Relaxed surfaces of Hf3LuC4 (Cmmm)

Miller indices refer to the conventional cell with roughly a = 6.6 Å, b = 9.4 Å, c = 3.3 Å. A slab's termination, or an adsorbate's site, needn't be the most stable one. Unless it was free, the lattice is the bulk crystal's, which may come from another functional.

A (010) slab (12 C, 9 Hf and 3 Lu atoms), relaxed in r2SCAN with the first 8 atoms held:
24
Lattice="3.3113 0 0 0 6.6375 0 0 0 27.0013" pbc="T T F"
Lu 0 0 12.31
C 1.656 1.718 12.31
Hf 0 3.319 12.31
C 1.656 4.92 12.31
C 0 3.319 14.619
C 0 0 14.691
Hf 1.656 1.659 14.655
Hf 1.656 4.978 14.655
Lu 0 3.319 7.573
Hf 0 0 7.705
C 1.656 1.576 7.671
C 1.656 5.062 7.671
C 0 0 9.918
Hf 1.656 1.675 9.969
C 0 3.319 9.982
Hf 1.656 4.963 9.969
Hf 0 0 16.985
C 1.656 1.598 17.032
Lu 0 3.319 16.983
C 1.656 5.039 17.032
C 0 0 19.337
Hf 1.656 1.656 19.265
Hf 1.656 4.982 19.265
C 0 3.319 19.392

A (201) slab (20 C, 15 Hf and 5 Lu atoms), relaxed in r2SCAN:
40
Lattice="6.6313 0 0 -0.0027 6.6313 0 0 0 24.6986" pbc="T T F"
C 4.921 4.923 7.598
Lu 6.624 6.627 7.576
C 1.69 1.691 7.663
C 4.929 1.687 7.709
Hf 3.306 3.307 7.714
C 1.685 4.93 7.709
Hf 6.626 3.307 7.762
Hf 3.305 6.627 7.762
C 3.282 3.283 9.94
C 0.027 0.027 10.022
C 3.283 0.024 9.98
Hf 1.647 1.647 10.014
Hf 4.977 1.647 10.013
C 0.022 3.283 9.98
Hf 1.645 4.978 10.013
Lu 4.974 4.976 10.012
Hf 0 0 12.349
Hf 3.316 0 12.349
C 1.628 1.629 12.301
C 4.998 1.632 12.349
Hf -0.001 3.316 12.349
Lu 3.314 3.316 12.349
C 1.63 4.999 12.349
C 5 5.002 12.398
Lu 1.655 1.656 14.686
Hf 4.984 1.653 14.686
C 6.606 3.348 14.719
Hf 1.651 4.985 14.686
Hf 4.982 4.984 14.685
C 3.345 6.608 14.719
C 6.602 6.605 14.677
C 3.347 3.348 14.759
Hf 3.324 0.004 16.936
Hf 0.003 3.324 16.936
C 4.943 1.701 16.99
Hf 3.323 3.324 16.984
C 1.699 4.944 16.99
C 4.938 4.94 17.036
Lu 0.005 0.005 17.123
C 1.708 1.708 17.101

A (131) slab (40 C, 30 Hf and 10 Lu atoms), relaxed in r2SCAN:
80
Lattice="6.6313 0 0 3.2946 14.455 0 0 0 25.9935" pbc="T T F"
Lu 4.782 2.756 7.69
Hf 6.829 9.955 7.839
C 3.437 5.805 7.948
C 8.093 12.975 7.936
C 4.574 5.102 8.01
C 6.947 12.267 8.041
Hf 6.425 0.023 8.835
Hf 1.834 7.289 8.823
Hf 5.05 7.317 8.832
Hf 3.288 0.067 8.918
C 5.212 9.489 9.041
C 6.402 2.159 9.094
C 3.283 2.266 9.24
C 8.324 9.502 9.219
Lu 6.576 4.519 9.704
Lu 5.012 11.765 9.726
Hf 3.297 4.48 9.934
Hf 8.283 11.741 9.963
C 6.698 6.871 10.111
C 4.843 14.122 10.117
C 3.402 6.948 10.285
C 8.238 14.11 10.345
Hf 1.608 1.918 10.829
Hf 4.938 1.911 10.923
Hf 6.669 9.132 10.902
Hf 3.331 9.163 10.889
C 1.652 4.125 11.325
C 4.944 4.182 11.371
C 3.303 11.401 11.364
C 6.64 11.375 11.359
Lu 1.67 6.449 11.913
Hf 4.972 6.451 11.984
Hf 3.259 13.679 11.968
Lu 6.576 13.681 11.969
C 6.629 1.531 12.434
C 3.217 1.559 12.444
C 5.035 8.755 12.418
C 8.276 8.794 12.423
Hf 3.307 3.797 12.997
Hf 6.623 3.797 12.997
Hf 4.954 11.025 12.997
Hf 8.27 11.025 12.997
C 3.396 6.036 13.549
C 6.616 6.063 13.559
C 4.873 13.295 13.575
C 8.264 13.256 13.571
Hf 1.642 1.143 14.009
Lu 3.332 8.369 14.024
Hf 6.65 8.371 14.026
Lu 4.944 1.146 14.08
C 1.67 3.413 14.622
C 6.605 10.649 14.629
C 3.269 10.675 14.634
C 4.961 3.47 14.668
Hf 1.676 5.684 15.071
Hf 3.24 12.917 15.092
Hf 6.578 12.887 15.104
Hf 5.005 5.677 15.164
C 8.301 7.94 15.648
C 3.212 0.647 15.709
C 6.547 0.724 15.882
C 5.065 7.928 15.876
Hf 8.257 10.309 16.03
Hf 3.317 3.115 16.059
Lu 6.669 3.076 16.29
Lu 4.897 10.285 16.268
C 3.331 5.329 16.754
C 8.216 12.548 16.774
C 6.843 5.436 16.899
C 4.697 12.561 16.952
Hf 3.326 7.528 17.075
Hf 1.564 0.278 17.162
Hf 4.78 0.306 17.171
Hf 6.82 7.572 17.158
C 3.177 1.79 18.045
C 2.039 2.493 17.984
C 2.961 9.782 17.953
C 8.446 9.075 18.057
Hf 3.079 12.095 18.154
Lu 1.831 4.839 18.303
